Relaxed structures: In0.75Al0.1875Ga0.0625As/In0.1875Al0.8125As0.25Sb0.75 on InAs0.9375Sb0.0625(001)

Each layer is strained to the substrate's lattice, and an alloy is one quasirandom cell.

Bulk In0.75Al0.1875Ga0.0625As, strained in its (001) plane (3 Al, 16 As, 1 Ga and 12 In atoms), relaxed in r2SCAN+rVV10:
32
Lattice="8.6465 0 0 0 8.6465 0 0 0 11.6492" pbc="T T T"
In 4.34 4.344 0.703
In 8.629 4.345 0.689
Al 4.342 8.629 0.71
In 8.63 8.626 0.692
As 6.376 0 2.122
As 2.271 8.634 2.092
As 2.168 4.33 2.179
As 6.479 4.322 2.21
In 2.223 2.141 3.667
In 6.43 2.142 3.675
In 2.221 6.503 3.66
In 6.426 6.504 3.668
As 8.642 2.154 5.099
As 0.002 6.493 5.068
As 4.338 2.16 5.297
As 4.322 6.486 5.27
Ga 4.337 4.341 6.599
In 8.624 4.341 6.581
Al 4.34 8.629 6.586
In 8.624 8.63 6.575
As 2.26 -0.001 7.916
As 2.265 4.324 7.956
As 6.373 4.421 8.042
As 6.381 8.546 8.005
In 2.221 2.142 9.439
In 6.43 2.143 9.437
In 2.215 6.505 9.441
Al 6.428 6.506 9.438
As 8.545 6.485 10.772
As 0.002 2.162 10.861
As 4.425 6.588 10.923
As 4.326 2.06 11.014

Bulk In0.1875Al0.8125As0.25Sb0.75, strained in its (001) plane (13 Al, 4 As, 3 In and 12 Sb atoms), relaxed in r2SCAN+rVV10:
32
Lattice="8.6465 0 0 0 8.6465 0 0 0 12.1906" pbc="T T T"
In 0.099 0.1 0.745
Al 0.025 4.195 0.653
Al 4.299 4.181 0.682
Al 4.206 0.143 0.774
Sb 6.494 4.175 2.16
Sb 2.157 4.286 2.247
As 2.238 0.068 2.331
Sb 6.41 0.137 2.262
Al 2.192 6.584 3.668
Al 2.097 2.099 3.797
In 6.452 6.451 3.75
Al 6.581 2.189 3.898
As 0.036 2.231 5.227
Sb 4.314 2.161 5.315
Sb 0.105 6.418 5.298
Sb 4.215 6.499 5.402
In 0.01 0.116 6.824
Al 0.034 4.187 6.777
Al 4.312 0.045 6.908
Al 4.298 4.291 6.881
Sb 2.148 4.251 8.407
Sb 6.5 4.268 8.383
Sb 2.223 0.06 8.512
Sb 6.423 0.053 8.494
Al 2.176 6.451 9.887
Al 6.464 6.466 9.909
Al 2.175 2.189 10.078
Al 6.457 2.18 10.089
As 0.017 2.23 11.355
Sb 0.011 6.412 11.389
As 4.286 2.151 11.452
Sb 4.304 6.492 11.494

A superlattice of the two layers (23 Al, 30 As, 1 Ga, 24 In and 18 Sb atoms), relaxed in r2SCAN:
96
Lattice="8.6465 0 0 0 8.6465 0 0 0 35.7638" pbc="T T T"
In 0.055 4.223 0.627
In 0.02 0.08 0.671
In 4.278 4.3 0.694
Al 4.308 0.028 0.751
As 2.259 0.044 2.141
As 6.395 0.019 2.084
As 6.497 4.306 2.109
As 2.158 4.278 2.223
In 6.429 2.161 3.643
In 2.205 6.501 3.631
In 6.449 6.488 3.598
In 2.225 2.142 3.749
As 8.64 6.492 5.045
As 8.615 2.159 5.109
As 4.336 6.485 5.209
As 4.368 2.166 5.305
Ga 4.347 4.356 6.576
In 8.616 4.35 6.571
Al 4.349 8.619 6.555
In 8.614 8.625 6.559
As 2.27 4.327 7.928
As 2.264 8.644 7.883
As 6.368 4.428 8.024
As 6.376 8.541 7.982
In 2.227 2.142 9.412
In 6.425 2.142 9.403
In 2.219 6.505 9.413
Al 6.424 6.509 9.404
As 8.536 6.482 10.72
As 8.642 2.168 10.827
As 4.434 6.594 10.888
As 4.332 2.059 10.994
In 4.361 4.355 12.314
In 8.6 4.358 12.301
Al 4.348 8.622 12.331
In 8.615 8.615 12.282
As 2.165 4.363 13.737
As 2.252 8.606 13.666
As 6.387 8.636 13.749
As 6.471 4.337 13.867
In 2.188 2.148 15.154
In 6.445 2.125 15.303
In 2.207 6.5 15.266
In 6.433 6.527 15.342
As 0.05 2.215 16.691
As 0.027 6.431 16.744
As 4.252 2.13 16.807
As 4.286 6.521 16.913
Al 0.039 4.31 18.019
Al 4.283 4.284 18.085
In 0.108 0.013 18.184
Al 4.194 0.049 18.217
Sb 6.502 4.215 19.522
Sb 2.146 4.321 19.645
Sb 6.409 0.107 19.67
As 2.238 0.033 19.764
Al 2.191 6.576 21.104
Al 2.095 2.106 21.166
Al 6.585 2.204 21.243
In 6.454 6.44 21.175
As 0.031 2.236 22.591
Sb 4.321 2.167 22.673
Sb 0.103 6.416 22.714
Sb 4.218 6.498 22.815
In 0.006 0.13 24.205
Al 0.033 4.177 24.156
Al 4.316 0.06 24.285
Al 4.301 4.279 24.259
Sb 6.502 4.262 25.75
Sb 2.15 4.244 25.772
Sb 2.225 0.066 25.886
Sb 6.421 0.059 25.874
Al 2.18 6.445 27.246
Al 6.465 6.459 27.269
Al 2.176 2.196 27.446
Al 6.459 2.189 27.456
As 0.018 2.243 28.711
Sb 0.013 6.395 28.742
As 4.29 2.164 28.806
Sb 4.307 6.477 28.851
Al 0.026 4.19 30.219
Al 4.302 4.175 30.249
In 0.099 0.096 30.256
Al 4.21 0.145 30.285
Sb 6.498 4.16 31.735
As 2.241 0.072 31.818
Sb 6.411 0.138 31.76
Sb 2.158 4.275 31.812
Al 2.201 6.613 33.166
Al 2.096 2.058 33.331
In 6.446 6.472 33.27
Al 6.591 2.143 33.445
As 0.046 2.125 34.758
Sb 4.313 2.06 34.834
Sb 0.118 6.498 34.778
Sb 4.204 6.588 34.893
